Relaxed structures: Ru(0001) on CaO(001) (rock salt structure)

The metal film is strained to fit the substrate, and the learned potential PET-MAD placed it. DFT then relaxed the substrate's upper half and the film's two nearest planes, with the rest of the film rigid.

The substrate's slab alone (20 Ca and 20 O atoms), relaxed in r2SCAN+rVV10:
40
Lattice="3.3798 3.3798 0 -6.7596 10.1394 0 0 0 27.2595" pbc="T T F"
O 0 -0.001 5.522
Ca 1.69 1.689 5.5
O 0 3.379 5.522
Ca -1.69 5.069 5.5
Ca 1.69 5.069 5.5
O -3.38 6.759 5.522
O 0 6.759 5.522
Ca -5.07 8.449 5.5
Ca -1.69 8.449 5.5
O -3.38 10.139 5.522
Ca 0 0 7.859
O 1.69 1.69 7.859
Ca 0 3.38 7.859
O -1.69 5.07 7.859
O 1.69 5.07 7.859
Ca -3.38 6.76 7.859
Ca 0 6.76 7.859
O -5.07 8.45 7.859
O -1.69 8.45 7.859
Ca -3.38 10.139 7.859
O 0 0 10.268
Ca 1.69 1.69 10.257
O 0 3.38 10.268
Ca -1.69 5.07 10.257
Ca 1.69 5.07 10.257
O -3.38 6.759 10.268
O 0 6.759 10.268
Ca -5.07 8.449 10.257
Ca -1.69 8.449 10.257
O -3.38 10.139 10.268
Ca 0 0 12.62
O 1.69 1.69 12.596
Ca 0 3.38 12.62
O -1.69 5.069 12.596
O 1.69 5.069 12.596
Ca -3.38 6.759 12.62
Ca 0 6.759 12.62
O -5.07 8.449 12.596
O -1.69 8.449 12.596
Ca -3.38 10.139 12.62

The strained film alone (36 Ru atoms), relaxed in r2SCAN+rVV10:
36
Lattice="3.3798 3.3798 0 -6.7596 10.1394 0 0 0 27.2595" pbc="T T F"
Ru -0.363 1.803 14.754
Ru 2.265 2.554 14.754
Ru -2.241 3.681 14.754
Ru 0.388 4.432 14.754
Ru -1.49 6.309 14.754
Ru -3.368 8.187 14.754
Ru -0.739 8.938 14.754
Ru -5.245 10.065 14.753
Ru -2.617 10.816 14.754
Ru 1.156 1.442 16.799
Ru -0.722 3.319 16.8
Ru 1.907 4.07 16.799
Ru -2.599 5.197 16.8
Ru 0.03 5.948 16.799
Ru -4.477 7.075 16.8
Ru -1.848 7.826 16.799
Ru -3.726 9.703 16.799
Ru -2.975 12.332 16.799
Ru -0.349 1.808 18.917
Ru 2.28 2.559 18.917
Ru -2.226 3.686 18.917
Ru 0.402 4.437 18.917
Ru -1.475 6.315 18.917
Ru -3.353 8.192 18.917
Ru -0.724 8.943 18.917
Ru -5.231 10.07 18.917
Ru -2.602 10.821 18.917
Ru 1.153 1.433 21.045
Ru -0.724 3.31 21.045
Ru 1.904 4.061 21.045
Ru -2.602 5.188 21.045
Ru 0.027 5.939 21.045
Ru -4.48 7.066 21.045
Ru -1.851 7.817 21.045
Ru -3.729 9.694 21.045
Ru -2.977 12.323 21.045
